Relaxed structures from a DFT study of these cases:
- an O vacancy with added N near the interface of amorphous HfO2 on amorphous In2O3
- an O vacancy near the interface of amorphous HfO2 on amorphous In2O3

They can include metastable forms and reference structures, such as a clean host or a free molecule. Learned potentials proposed many of the starting structures, and made any amorphous part.

A periodic cell (Hf40In52NO157, charge +1), relaxed in r2SCAN:
250
Lattice="11 0 0 0 11 0 0 0 26.2338" pbc="T T T"
O 10.873 9.508 0
Hf 7.712 8.167 0.179
Hf 5.633 5.453 0.306
O 9.517 7.175 0.256
O 5.837 9.491 0.261
O 10.973 4.585 0.381
In 1.817 5.683 0.466
O 3.928 6.418 0.513
In 9.815 0.248 0.637
O 1.039 0.829 0.592
O 7.7 0.921 0.75
O 2.687 3.678 0.987
O 2.777 9.644 1.143
In 5.698 0.353 1.395
In 0.721 2.917 1.412
In 4.331 8.275 1.36
O 3.742 1.266 1.593
O 6.515 7.2 1.631
O 8.654 9.386 1.631
O 9.873 2.002 1.919
In 10.702 8.31 1.862
In 7.884 2.86 2.026
O 1.454 7.161 2.034
O 5.577 4.594 2.096
In 2.093 0.134 2.463
O 6.064 2.012 2.669
In 4.17 3.058 2.667
O 0.905 4.666 2.899
O 0.179 10.139 3.059
O 8.161 4.67 3.174
O 5.593 10.15 3.219
O 1.302 1.912 3.313
In 7.473 9.175 3.281
O 4.276 7.427 3.366
In 6.297 6.013 3.461
In 10.101 5.366 3.6
In 2.349 6.381 3.706
O 9.92 7.47 3.699
In 10.243 1.433 3.956
O 8.209 1.946 4.081
O 3.459 4.482 4.115
O 7.035 7.626 4.495
O 2.642 10.517 4.513
In 6.301 0.899 4.582
O 4.286 1.957 4.638
In 1.555 3.557 4.631
In 4.221 9 4.827
O 10.37 3.421 4.905
O 7.877 10.383 4.929
In 0.738 9.528 5.013
O 2.213 8 5.186
In 8.099 3.684 5.284
O 6.3 5.028 5.407
O 1.217 5.572 5.47
In 8.816 7.538 5.616
O 10.685 0.434 5.721
O 9.146 5.52 5.664
In 4.746 3.647 5.792
In 3.172 0.826 6.131
O 5.067 10.637 6.144
O 6.646 2.386 6.213
O 1.816 2.541 6.438
O 10.297 8.83 6.465
O 4.539 7.872 6.666
In 8.962 10.532 6.66
In 10.717 4.773 6.81
In 2.54 6.686 6.874
O 4.025 5.148 7.091
In 5.874 6.252 7.241
O 7.481 7.81 7.21
O 4.182 2.281 7.493
In 0.308 1.552 7.56
O 1.849 10.868 7.617
O 9.771 3.063 7.655
In 5.692 9.306 7.847
In 5.999 1.353 7.921
O 1.425 4.984 8.059
O 7.393 10.743 8.059
O 10.096 0.024 8.442
O 1.516 7.653 8.4
In 2.893 3.617 8.462
O 9.724 5.926 8.479
In 0.391 9.341 8.566
O 7.078 5.101 8.692
O 4.696 10.869 9.037
In 8.074 7.121 9.137
O 5.893 7.676 9.183
O 1.507 2.126 9.348
In 9.006 3.949 9.394
In 0.549 6.151 9.526
In 2.704 0.334 9.596
O 6.478 2.201 9.743
O 9.57 8.649 9.702
O 4.046 4.601 9.845
In 8.623 10.837 10.021
In 6.006 4.158 10.295
O 1.425 9.903 10.399
O 10.732 4.487 10.508
O 9.394 1.833 10.597
O 6.743 10.058 10.784
In 5.522 0.757 10.996
In 0.391 2.612 11.131
O 7.958 4.264 11.229
In 5.778 8.221 11.205
O 3.558 1.206 11.342
O 7.705 7.155 11.314
O 3.77 7.509 11.311
O 0.732 6.978 11.413
In 3.598 5.507 11.723
In 9.706 8.147 11.755
O 2.058 4.124 11.862
In 2.045 8.597 11.898
O 9.058 10.188 12.059
In 8.365 2.538 12.388
N 5.402 4.593 12.402
O 6.811 1.172 12.537
O 0.936 1.421 12.82
In 0.36 5.283 12.755
In 7.833 5.619 12.878
In 2.941 2.41 13.039
O 10.268 3.556 12.953
O 4.851 3.376 13.108
O 5.834 8.839 13.215
O 0.212 8.93 13.166
O 9.628 6.669 13.269
In 7.301 10.303 13.356
In 10.436 10.849 13.488
O 3.114 9.099 13.581
O 9.246 1.508 14.037
O 7.423 3.727 14.144
O 4.033 6.096 14.179
O 1.622 3.834 14.364
O 6.781 6.276 14.518
O 0.919 6.385 14.497
O 3.659 1.125 14.577
Hf 0.128 2.576 14.681
Hf 5.484 4.541 14.709
Hf 4.561 8.15 14.761
O 8.934 9.35 14.783
In 2.285 10.518 14.841
Hf 10.561 7.847 14.947
O 6.964 0.407 15.189
O 0.496 0.501 15.212
Hf 2.487 5.511 15.502
Hf 7.969 2.313 15.598
O 9.736 3.669 15.677
O 1.127 8.82 15.682
O 3.687 3.936 15.897
O 6.187 8.508 15.893
O 3.9 9.823 16.037
Hf 4.973 0.73 16.158
O 5.965 2.69 16.19
O 9.335 6.569 16.183
O 3.346 7.252 16.307
Hf 7.25 6.964 16.432
O 9.162 1.016 16.625
O 0.927 2.435 16.643
O 5.799 5.472 16.627
Hf 8.201 10.226 16.589
O 10.197 9.796 17.198
Hf 9.434 4.787 17.288
O 1.755 5.106 17.342
Hf 2.266 8.575 17.357
Hf 0.1 0.738 17.483
O 8.054 3.32 17.479
O 6.268 10.783 17.476
O 3.735 1.264 17.618
Hf 2.595 3.149 17.618
O 8.016 8.453 17.722
O 1.704 10.501 17.776
Hf 6.256 4.09 17.947
O 0.673 7.53 18.113
O 7.699 5.716 18.212
O 4.422 3.554 18.519
O 10.632 4.498 18.791
Hf 10.004 8.676 18.874
O 8.414 10.492 18.885
O 1.519 1.676 18.991
O 10.091 1.603 19.089
Hf 6.558 9.741 19.129
O 3.188 9.055 19.173
Hf 2.965 0.193 19.349
O 5.881 7.871 19.321
Hf 1.234 5.86 19.35
O 2.142 3.919 19.603
O 3.179 6.272 19.581
O 9.067 7.244 19.927
O 4.968 10.754 19.917
O 6.177 4.517 20.047
Hf 0.26 2.962 20.135
Hf 7.175 6.445 20.195
O 10.539 9.982 20.274
Hf 8.925 0.672 20.463
Hf 4.116 3.733 20.492
Hf 4.052 7.704 20.479
O 7.205 1.851 20.621
O 0.513 7.488 20.607
O 3.719 1.762 20.747
O 7.15 10.284 21.098
O 0.317 4.962 21.17
O 1.982 10.78 21.202
O 8.449 5.181 21.299
O 9.585 2.553 21.373
Hf 5.617 0.834 21.536
O 5.504 6.691 21.48
Hf 0.885 9.141 21.729
Hf 7.469 3.541 21.841
Hf 9.918 6.577 21.827
O 1.106 2.504 21.987
O 3.202 4.744 21.974
O 7.81 7.64 22.003
O 2.815 8.098 22.019
O 5.382 2.917 22.149
O 9.312 0.169 22.401
O 10.035 8.568 22.633
O 4.268 10.981 22.743
Hf 2.461 1.089 22.822
Hf 8.05 9.593 22.882
Hf 1.328 4.479 23
O 6.476 4.825 23.208
O 0.685 6.51 23.181
Hf 10.23 1.827 23.303
Hf 6.479 6.844 23.355
O 8.209 2.836 23.547
O 6.792 0.367 23.557
Hf 4.454 4.413 23.596
O 6.169 8.869 23.656
O 0.802 0.63 23.811
O 3.003 2.839 23.811
O 1.191 9.077 23.807
O 9.249 6.314 23.889
O 4.557 6.46 23.926
O 10.765 3.699 23.991
Hf 2.643 7.341 23.977
O 2.497 5.254 24.509
Hf 5.03 10.338 24.537
Hf 10.486 7.904 24.666
O 8.601 9.049 24.796
O 3.119 0.432 24.877
O 3.549 8.919 24.931
O 9.357 1.184 25.053
Hf 7.415 1.795 25.1
In 9.383 4.765 25.304
O 6.898 6.582 25.395
O 4.974 3.885 25.493
O 5.463 1.153 25.602
O 1.3 7.42 25.59
Hf 1.792 10.074 25.58
In 3.522 2.253 25.866
O 7.782 3.678 26.212

A periodic cell (Hf40In52NO157, charge +2, net moment 1 μB), relaxed in r2SCAN:
250
Lattice="11 0 0 0 11 0 0 0 26.2338" pbc="T T T"
O 10.888 9.511 0.016
Hf 7.72 8.168 0.213
Hf 5.55 5.513 0.299
O 9.524 7.177 0.277
O 5.838 9.496 0.259
O 10.961 4.602 0.449
O 3.868 6.484 0.531
In 9.829 0.247 0.625
O 1.07 0.85 0.568
In 1.79 5.719 0.599
O 7.725 0.896 0.746
O 2.712 3.704 0.989
O 2.796 9.697 1.12
In 5.719 0.367 1.383
In 0.765 2.914 1.393
In 4.319 8.316 1.42
O 3.777 1.299 1.59
O 6.485 7.232 1.645
O 8.664 9.368 1.671
O 9.912 2.001 1.878
In 10.721 8.354 1.895
In 7.926 2.856 2.015
O 5.559 4.632 2.075
O 1.509 7.283 2.095
In 2.129 0.168 2.45
O 6.089 2.043 2.642
In 4.182 3.092 2.692
O 1.025 4.789 2.906
O 8.203 4.677 3.123
O 0.197 10.212 3.083
O 5.598 10.175 3.225
O 1.376 1.97 3.288
In 7.459 9.177 3.315
In 6.417 5.976 3.429
O 4.271 7.487 3.407
In 10.137 5.347 3.559
O 10.01 7.459 3.72
In 2.359 6.452 3.791
In 10.301 1.42 3.897
O 8.258 1.943 4.056
O 3.502 4.521 4.186
In 6.335 0.951 4.542
O 7.126 7.581 4.502
O 2.684 10.56 4.501
O 4.335 2.002 4.652
O 10.423 3.434 4.744
In 1.571 3.613 4.652
In 4.233 9.051 4.848
O 7.863 10.406 4.94
In 0.799 9.588 5.038
In 8.247 3.628 5.342
O 2.246 8.048 5.293
O 6.362 5.027 5.382
O 9.209 5.5 5.649
O 1.302 5.587 5.592
In 8.945 7.532 5.614
O 10.718 0.477 5.698
In 4.774 3.715 5.824
In 3.196 0.877 6.118
O 6.694 2.422 6.184
O 5.106 10.706 6.179
O 1.845 2.585 6.46
O 10.353 8.895 6.466
In 8.99 10.566 6.632
O 4.609 7.925 6.664
In 10.748 4.931 6.951
In 6.027 6.359 7.048
In 2.606 6.723 7.007
O 7.578 7.868 7.165
O 4.187 5.198 7.299
O 9.697 3.083 7.424
In 0.328 1.575 7.52
O 4.219 2.34 7.486
O 1.883 10.902 7.586
In 6.002 1.315 7.793
In 5.755 9.323 7.861
O 7.426 10.761 8.059
O 1.502 4.994 8.181
O 10.029 6.422 8.279
O 10.123 0.078 8.41
In 2.89 3.567 8.503
O 1.604 7.668 8.546
O 7.27 5.123 8.563
In 0.314 9.246 8.559
O 4.72 10.941 9.011
In 8.247 7.13 9.081
In 8.679 3.474 9.225
O 6.047 7.679 9.152
O 1.455 2.147 9.387
O 6.646 2.377 9.519
In 2.646 0.303 9.566
In 0.603 6.065 9.711
O 9.496 8.805 9.743
In 5.934 4.374 9.952
In 8.665 10.834 9.988
O 10.248 4.437 10.131
O 4 4.057 10.224
O 1.286 9.979 10.402
O 9.245 1.876 10.63
O 3.32 7.611 10.722
In 5.574 0.872 10.828
O 6.764 10.14 10.804
In 0.262 2.888 11.087
In 5.994 8.221 11.181
O 3.583 1.016 11.327
O 7.846 7.153 11.308
N 4.272 6.942 11.385
O 7.354 4.37 11.473
O 1.552 4.715 11.476
O 0.4 7.149 11.475
In 9.615 8.272 11.855
In 1.849 8.668 11.889
In 3.493 5.085 12.075
O 9.032 10.316 12.071
In 8.213 2.676 12.41
O 6.655 1.305 12.515
O 0.919 1.674 12.752
O 10.095 3.778 12.894
In 3.023 2.076 13.018
In 0.21 5.534 12.984
In 7.806 5.739 13.009
O 4.465 3.557 13.131
O 5.851 8.871 13.187
O 0.206 9.052 13.32
In 7.208 10.425 13.284
O 9.499 6.85 13.484
O 3.126 8.892 13.501
In 10.339 10.929 13.549
O 9.224 1.644 14.01
O 3.915 5.976 14.132
O 7.272 3.724 14.244
O 1.543 4.025 14.195
O 6.426 6.244 14.483
O 3.665 0.929 14.581
Hf 0.124 2.686 14.602
Hf 4.639 8.004 14.668
O 8.841 9.464 14.668
O 0.746 6.465 14.794
In 2.282 10.343 14.777
Hf 5.327 4.335 14.856
O 0.564 0.565 15.134
O 6.919 0.423 15.18
Hf 10.454 8.057 15.197
Hf 7.954 2.273 15.641
Hf 2.393 5.534 15.555
O 9.701 3.673 15.684
O 1.221 8.845 15.742
O 6.249 8.512 15.812
O 3.563 3.861 15.921
O 3.898 9.726 16.054
Hf 4.93 0.601 16.211
O 5.904 2.643 16.228
O 9.152 6.546 16.226
O 3.395 7.188 16.289
Hf 7.139 6.902 16.507
Hf 8.098 10.119 16.533
O 9.176 0.875 16.579
O 0.917 2.481 16.578
O 5.734 5.366 16.693
O 10.038 9.337 16.92
Hf 9.384 4.771 17.317
Hf 0.134 0.805 17.414
O 1.756 5.077 17.399
Hf 2.339 8.539 17.389
O 8.049 3.247 17.509
O 6.266 10.752 17.499
O 3.671 1.179 17.619
Hf 2.577 3.136 17.671
O 7.812 8.39 17.775
O 1.528 10.415 17.892
Hf 6.254 4.009 18.03
O 0.701 7.5 18.107
O 7.646 5.645 18.266
O 4.41 3.466 18.551
O 10.617 4.484 18.789
O 8.507 10.396 18.808
O 1.511 1.697 18.938
Hf 9.993 8.634 18.87
O 10.102 1.582 19.038
Hf 6.587 9.687 19.147
O 3.206 9.063 19.197
Hf 2.942 0.165 19.392
Hf 1.226 5.852 19.379
O 5.841 7.852 19.378
O 2.141 3.911 19.647
O 3.161 6.303 19.567
O 9.057 7.226 19.904
O 4.979 10.734 19.92
Hf 0.247 2.954 20.144
O 6.137 4.488 20.093
Hf 7.148 6.424 20.244
O 10.523 9.944 20.274
Hf 8.957 0.618 20.429
Hf 4.103 3.68 20.534
Hf 4.038 7.69 20.532
O 7.216 1.812 20.589
O 0.493 7.471 20.616
O 3.677 1.717 20.782
O 7.212 10.25 21.057
O 0.301 4.939 21.181
O 1.95 10.759 21.21
O 9.592 2.505 21.343
O 8.448 5.145 21.285
Hf 5.643 0.79 21.549
O 5.487 6.677 21.53
Hf 7.468 3.5 21.834
Hf 9.91 6.548 21.846
Hf 0.868 9.116 21.756
O 1.101 2.483 21.991
O 3.214 4.743 21.979
O 7.815 7.6 22.001
O 2.785 8.069 22.057
O 5.386 2.862 22.152
O 9.332 0.142 22.377
O 10.023 8.541 22.646
O 4.266 10.935 22.729
Hf 2.487 1.079 22.825
Hf 8.063 9.574 22.889
Hf 1.333 4.461 23.024
O 6.478 4.797 23.194
O 0.66 6.478 23.2
Hf 10.245 1.796 23.29
Hf 6.512 6.814 23.401
O 6.793 0.337 23.505
O 8.228 2.792 23.516
Hf 4.456 4.41 23.612
O 6.177 8.845 23.644
O 0.825 0.6 23.815
O 3.005 2.837 23.809
O 1.169 9.043 23.838
O 9.217 6.293 23.899
O 10.776 3.666 24.017
O 4.591 6.44 24.011
Hf 2.638 7.317 24.03
O 2.511 5.239 24.505
Hf 5.038 10.314 24.537
Hf 10.481 7.883 24.694
O 8.595 9.033 24.805
O 3.149 0.447 24.865
O 3.536 8.927 24.924
O 9.366 1.125 25.018
Hf 7.441 1.781 25.096
In 9.407 4.753 25.323
O 6.915 6.565 25.434
O 4.988 3.891 25.505
O 5.494 1.143 25.576
O 1.277 7.367 25.614
Hf 1.795 10.111 25.562
In 3.551 2.262 25.871
O 7.849 3.604 26.183

A periodic cell (Hf40In52NO157, charge +2, net moment 1 μB), relaxed in r2SCAN:
250
Lattice="11 0 0 0 11 0 0 0 26.2338" pbc="T T T"
O 10.887 9.509 0.013
Hf 7.719 8.157 0.222
Hf 5.544 5.515 0.294
O 9.524 7.183 0.293
O 5.831 9.494 0.264
O 10.951 4.592 0.436
O 3.855 6.479 0.514
In 9.825 0.243 0.641
O 1.056 0.856 0.567
In 1.782 5.707 0.601
O 7.72 0.89 0.752
O 2.7 3.701 0.993
O 2.781 9.705 1.118
In 5.708 0.369 1.388
In 0.748 2.913 1.394
In 4.295 8.312 1.4
O 3.767 1.304 1.592
O 6.462 7.216 1.621
O 8.658 9.368 1.676
O 9.895 2.003 1.896
In 10.726 8.353 1.891
In 7.909 2.861 2.018
O 5.545 4.636 2.075
O 1.519 7.283 2.085
In 2.112 0.178 2.448
O 6.077 2.044 2.647
In 4.172 3.101 2.695
O 0.995 4.789 2.905
O 8.179 4.686 3.132
O 0.187 10.213 3.075
O 5.591 10.194 3.237
O 1.352 1.978 3.293
In 7.465 9.228 3.331
In 6.379 6.008 3.425
O 4.267 7.496 3.398
In 10.115 5.356 3.562
O 10.051 7.469 3.736
In 2.341 6.465 3.795
In 10.28 1.449 3.923
O 8.236 1.966 4.073
O 3.48 4.55 4.184
O 7.156 7.598 4.473
O 2.667 10.579 4.502
In 6.308 0.979 4.568
O 4.309 2.042 4.654
In 1.56 3.623 4.651
O 10.407 3.458 4.79
In 4.216 9.072 4.828
In 0.787 9.601 5.03
O 7.854 10.437 4.967
In 8.2 3.667 5.331
O 2.236 8.059 5.295
O 6.319 5.083 5.385
O 9.173 5.521 5.645
O 1.285 5.598 5.595
In 8.962 7.556 5.609
O 10.706 0.49 5.709
In 4.737 3.764 5.838
In 3.177 0.902 6.125
O 6.653 2.483 6.187
O 5.084 10.748 6.152
O 1.806 2.578 6.45
O 10.375 8.91 6.483
O 4.607 7.978 6.646
In 8.994 10.574 6.658
In 10.713 4.906 6.926
In 6.016 6.432 7.04
In 2.582 6.727 7.008
O 7.59 7.95 7.136
O 4.169 5.25 7.338
In 0.297 1.607 7.538
O 4.18 2.382 7.472
O 9.635 3.107 7.484
O 1.887 10.903 7.615
In 5.749 9.447 7.795
In 6.007 1.459 7.863
O 7.429 10.877 8.06
O 1.454 4.954 8.174
O 10.011 6.428 8.246
O 10.15 0.084 8.432
In 2.882 3.582 8.556
O 7.181 5.278 8.617
O 1.646 7.64 8.61
In 0.382 9.264 8.559
O 4.745 0.057 9.029
In 8.253 7.22 9.048
O 6.053 7.873 9.12
In 8.557 3.57 9.266
O 1.422 2.141 9.401
In 2.67 0.341 9.588
O 6.571 2.588 9.559
In 0.546 6.026 9.69
O 9.542 8.842 9.727
In 8.674 10.889 9.988
In 5.814 4.731 10.1
O 10.144 4.482 10.196
O 3.966 3.938 10.299
O 1.43 9.891 10.409
O 9.187 1.921 10.641
O 6.766 10.326 10.846
In 5.567 1.083 10.87
In 0.19 2.864 11.071
O 3.376 6.892 11.086
In 6.012 8.409 11.141
N 4.725 6.683 11.208
O 7.839 7.279 11.27
O 3.575 1.009 11.378
O 7.335 4.459 11.524
O 1.456 4.633 11.451
O 0.44 7.123 11.458
In 9.675 8.302 11.826
In 1.955 8.542 11.866
In 3.372 4.944 12.12
O 9.066 10.328 12.054
In 8.206 2.761 12.46
O 6.652 1.396 12.582
O 0.869 1.604 12.736
O 10.111 3.727 12.925
In 0.151 5.507 12.951
In 7.708 5.91 12.962
In 2.973 2.039 13.073
O 4.473 3.484 13.155
O 5.902 8.898 13.186
O 0.265 9.037 13.295
In 7.243 10.491 13.26
O 9.486 6.865 13.442
O 3.198 8.854 13.463
In 10.4 10.932 13.503
O 9.221 1.61 14.021
O 3.854 5.944 14.015
O 1.596 3.933 14.148
O 7.282 3.731 14.304
O 6.339 6.266 14.474
O 3.659 0.874 14.597
Hf 0.125 2.645 14.603
Hf 4.699 7.954 14.638
O 8.879 9.453 14.653
In 2.293 10.274 14.749
O 0.716 6.391 14.767
Hf 5.339 4.286 14.851
O 0.586 0.525 15.139
O 6.931 0.393 15.19
Hf 10.454 8.041 15.174
Hf 2.391 5.501 15.521
Hf 7.963 2.237 15.65
O 9.723 3.635 15.695
O 1.243 8.778 15.721
O 6.286 8.498 15.801
O 3.575 3.846 15.915
O 3.904 9.677 16.057
Hf 4.939 0.558 16.214
O 5.905 2.602 16.238
O 9.136 6.514 16.196
O 3.429 7.134 16.235
Hf 7.147 6.882 16.532
Hf 8.118 10.081 16.522
O 9.194 0.837 16.588
O 0.937 2.454 16.573
O 5.759 5.329 16.686
O 10.046 9.272 16.911
Hf 9.39 4.745 17.309
Hf 0.156 0.778 17.409
O 1.766 5.054 17.376
Hf 2.382 8.504 17.364
O 8.062 3.217 17.515
O 6.28 10.716 17.501
O 3.685 1.147 17.621
Hf 2.59 3.115 17.664
O 7.817 8.36 17.783
O 1.537 10.37 17.879
Hf 6.266 3.978 18.031
O 0.732 7.472 18.096
O 7.658 5.619 18.273
O 4.421 3.439 18.547
O 10.629 4.463 18.778
O 8.53 10.361 18.808
O 1.526 1.667 18.933
Hf 10.03 8.606 18.878
O 10.117 1.558 19.036
Hf 6.606 9.659 19.148
O 3.224 9.034 19.18
Hf 2.953 0.134 19.386
Hf 1.238 5.831 19.363
O 5.849 7.825 19.373
O 2.151 3.888 19.634
O 3.173 6.282 19.556
O 9.066 7.21 19.905
O 4.989 10.702 19.924
Hf 0.256 2.932 20.136
O 6.145 4.465 20.093
Hf 7.157 6.402 20.248
O 10.543 9.93 20.278
Hf 8.97 0.595 20.425
Hf 4.114 3.655 20.53
Hf 4.045 7.668 20.528
O 7.226 1.792 20.588
O 0.496 7.46 20.598
O 3.689 1.692 20.776
O 7.223 10.232 21.057
O 0.311 4.922 21.17
O 1.966 10.734 21.21
O 9.603 2.485 21.341
O 8.459 5.125 21.287
Hf 5.652 0.767 21.545
O 5.493 6.657 21.528
Hf 7.476 3.48 21.833
Hf 9.921 6.531 21.843
Hf 0.878 9.096 21.757
O 1.112 2.463 21.981
O 3.224 4.723 21.969
O 7.82 7.581 22.002
O 5.394 2.842 22.15
O 2.792 8.049 22.055
O 9.339 0.124 22.378
O 10.028 8.524 22.645
O 4.274 10.923 22.732
Hf 2.497 1.064 22.819
Hf 8.067 9.558 22.89
Hf 1.343 4.446 23.012
O 6.484 4.783 23.19
O 0.673 6.466 23.182
Hf 10.251 1.776 23.29
Hf 6.514 6.802 23.401
O 6.801 0.322 23.508
O 8.238 2.782 23.521
Hf 4.462 4.397 23.608
O 6.176 8.833 23.641
O 0.835 0.583 23.815
O 3.01 2.825 23.803
O 1.171 9.027 23.84
O 9.232 6.277 23.902
O 10.787 3.647 24.006
O 4.595 6.427 24.011
Hf 2.638 7.302 24.033
O 2.515 5.224 24.494
Hf 5.041 10.303 24.542
Hf 10.478 7.872 24.697
O 8.591 9.015 24.805
O 3.154 0.443 24.866
O 3.532 8.918 24.931
O 9.372 1.111 25.023
Hf 7.444 1.764 25.097
In 9.404 4.72 25.302
O 6.923 6.553 25.428
O 4.984 3.885 25.505
O 5.494 1.137 25.576
O 1.267 7.342 25.609
Hf 1.788 10.115 25.552
In 3.548 2.261 25.872
O 7.847 3.589 26.181

A periodic cell (Hf40In52NO157, charge +2, net moment 1 μB), relaxed in r2SCAN:
250
Lattice="11 0 0 0 11 0 0 0 26.2338" pbc="T T T"
O 7.732 3.719 0.007
Hf 7.699 8.13 0.206
Hf 5.734 5.386 0.323
O 9.522 7.161 0.262
O 5.788 9.432 0.317
O 10.948 4.59 0.437
In 1.843 5.645 0.452
O 3.989 6.329 0.478
O 1.001 0.845 0.577
In 9.772 0.234 0.652
O 7.67 0.922 0.757
O 2.676 3.659 0.989
O 2.72 9.691 1.101
In 4.157 8.221 1.257
In 5.667 0.317 1.413
In 0.709 2.897 1.398
O 3.732 1.267 1.605
O 6.614 7.045 1.587
O 8.651 9.385 1.625
In 10.774 8.284 1.82
O 9.849 1.996 1.935
In 7.858 2.855 2.048
O 1.599 7.196 1.981
O 5.6 4.532 2.119
In 2.076 0.145 2.453
O 6.062 1.968 2.686
In 4.177 3.045 2.692
O 0.967 4.71 2.915
O 0.206 10.106 3.036
O 8.165 4.662 3.187
O 1.294 1.925 3.298
O 4.314 7.436 3.305
In 7.47 9.239 3.273
O 5.586 10.18 3.293
In 6.277 6.021 3.441
In 10.108 5.314 3.555
In 2.371 6.378 3.703
O 10.065 7.421 3.663
In 10.239 1.462 3.972
O 8.211 1.986 4.122
O 3.498 4.497 4.145
O 7.115 7.624 4.416
O 2.671 10.527 4.506
In 6.317 0.932 4.603
In 1.59 3.558 4.626
O 4.297 1.983 4.674
In 4.245 9.016 4.773
O 10.407 3.443 4.899
O 7.913 10.417 4.922
In 0.777 9.522 4.985
O 2.26 7.995 5.173
In 8.102 3.727 5.308
O 6.292 5.06 5.393
O 1.308 5.56 5.532
In 8.906 7.548 5.496
O 10.718 0.429 5.7
O 9.185 5.53 5.672
In 4.745 3.669 5.842
In 3.182 0.838 6.133
O 6.641 2.434 6.238
O 5.105 10.701 6.197
O 1.838 2.524 6.412
O 10.347 8.82 6.443
O 4.591 7.884 6.606
In 9.002 10.515 6.649
In 10.785 4.79 6.811
In 2.607 6.689 6.887
O 7.538 7.882 7.071
O 4.109 5.155 7.229
In 5.952 6.288 7.175
In 0.334 1.569 7.537
O 4.187 2.297 7.563
O 1.876 10.868 7.616
O 9.835 3.1 7.685
In 5.721 9.291 7.831
In 5.997 1.286 7.87
O 1.502 4.95 8.131
O 7.43 10.706 8.06
O 10.134 0.042 8.414
O 9.847 5.96 8.447
O 1.58 7.646 8.413
O 7.206 5.071 8.544
In 0.454 9.348 8.528
In 2.986 3.646 8.597
In 8.237 7.24 8.907
O 4.689 10.791 9.041
O 5.996 7.615 9.104
O 1.552 2.136 9.341
In 9.034 4.023 9.391
In 2.713 0.331 9.587
In 0.633 6.137 9.564
O 6.474 2.083 9.716
O 9.661 8.712 9.672
In 8.653 10.783 9.995
In 6.103 4.105 10.052
O 4.164 4.527 10.107
O 1.464 9.88 10.395
O 9.442 1.776 10.634
O 10.692 4.509 10.564
O 6.76 9.884 10.741
In 5.521 0.602 10.942
O 8.242 6.894 10.994
In 0.41 2.633 11.06
O 7.811 4.114 11.203
In 5.68 8.089 11.159
O 3.575 1.175 11.34
O 0.731 6.998 11.438
O 3.724 7.325 11.351
O 2.008 4.133 11.824
N 7.164 6.576 11.78
In 9.883 8.199 11.753
In 2.093 8.584 11.893
In 3.698 5.365 12.013
O 9.053 10.165 12.053
In 8.262 2.393 12.318
O 6.74 1.019 12.522
O 0.857 1.615 12.837
In 0.428 5.322 12.811
In 2.996 2.415 13.007
O 4.641 3.773 13.044
O 9.954 3.892 13.107
In 8.232 5.295 13.247
O 5.794 8.776 13.184
O 0.294 9.03 13.195
O 9.669 6.847 13.368
In 7.284 10.186 13.369
O 3.146 9.162 13.541
In 10.403 10.895 13.492
O 9.241 1.566 14.011
O 7.239 3.487 14.063
O 4.096 6.114 14.155
O 1.526 3.952 14.351
O 0.948 6.477 14.546
O 3.632 1.138 14.567
Hf 0.066 2.659 14.69
O 6.901 5.93 14.722
Hf 4.523 8.184 14.746
Hf 5.434 4.378 14.848
O 8.928 9.4 14.765
In 2.25 10.532 14.813
Hf 10.536 7.901 15.023
O 6.935 0.392 15.189
O 0.482 0.561 15.195
Hf 2.473 5.545 15.541
Hf 7.925 2.269 15.623
O 9.613 3.678 15.697
O 1.151 8.884 15.69
O 6.203 8.448 15.807
O 3.615 3.9 15.895
O 3.887 9.836 16.021
Hf 4.927 0.693 16.166
O 5.903 2.695 16.196
O 9.309 6.574 16.247
O 3.329 7.271 16.293
Hf 7.173 6.904 16.507
O 9.135 0.987 16.617
O 0.849 2.481 16.634
Hf 8.162 10.197 16.589
O 5.65 5.467 16.761
O 10.162 9.754 17.16
Hf 9.367 4.779 17.331
O 1.74 5.11 17.35
Hf 2.239 8.583 17.372
Hf 0.068 0.738 17.465
O 7.981 3.293 17.505
O 6.227 10.749 17.468
O 3.683 1.246 17.605
Hf 2.542 3.138 17.644
O 7.968 8.444 17.73
O 1.646 10.494 17.815
Hf 6.207 4.078 18.03
O 0.647 7.532 18.094
O 7.66 5.687 18.262
O 4.375 3.496 18.549
O 10.606 4.49 18.793
Hf 9.966 8.668 18.872
O 8.389 10.491 18.873
O 1.494 1.696 18.968
O 10.069 1.592 19.087
Hf 6.531 9.74 19.143
O 3.19 9.083 19.161
O 5.854 7.87 19.308
Hf 2.937 0.198 19.367
Hf 1.199 5.863 19.356
O 2.107 3.927 19.619
O 3.132 6.303 19.553
O 9.021 7.256 19.936
O 4.953 10.781 19.921
Hf 0.223 2.96 20.145
O 6.112 4.519 20.093
Hf 7.134 6.454 20.235
O 10.496 9.976 20.272
Hf 8.904 0.661 20.469
Hf 4.074 3.706 20.523
Hf 4.013 7.717 20.471
O 7.18 1.849 20.632
O 0.47 7.487 20.586
O 3.659 1.746 20.795
O 7.137 10.275 21.105
O 0.278 4.952 21.174
O 1.935 10.779 21.197
O 8.425 5.165 21.286
O 9.559 2.538 21.383
O 5.461 6.727 21.473
Hf 5.606 0.824 21.565
Hf 0.846 9.135 21.724
Hf 9.891 6.562 21.83
Hf 7.439 3.538 21.859
O 1.073 2.497 21.993
O 3.173 4.751 21.974
O 7.781 7.618 22.026
O 2.773 8.114 22.003
O 5.353 2.896 22.171
O 9.294 0.162 22.413
O 10.004 8.555 22.629
O 4.241 10.95 22.746
Hf 2.449 1.091 22.815
Hf 8.038 9.582 22.897
Hf 1.305 4.467 23.003
O 0.691 6.511 23.147
O 6.431 4.845 23.18
Hf 10.207 1.821 23.319
Hf 6.408 6.866 23.362
O 6.764 0.383 23.558
O 8.188 2.856 23.571
Hf 4.422 4.419 23.609
O 6.141 8.889 23.659
O 0.789 0.625 23.829
O 2.973 2.844 23.805
O 1.155 9.073 23.805
O 9.28 6.287 23.893
O 4.496 6.475 23.891
O 10.759 3.684 24.023
Hf 2.595 7.339 23.963
O 2.474 5.242 24.512
Hf 4.995 10.328 24.548
Hf 10.462 7.892 24.666
O 8.577 9.024 24.799
O 3.108 0.454 24.863
O 3.503 8.916 24.949
O 9.322 1.182 25.064
Hf 7.38 1.795 25.108
In 9.379 4.764 25.33
O 6.896 6.575 25.352
O 4.993 3.848 25.475
Hf 1.736 10.132 25.537
O 5.445 1.115 25.624
O 1.262 7.375 25.584
In 3.525 2.256 25.868
O 10.851 9.51 26.224
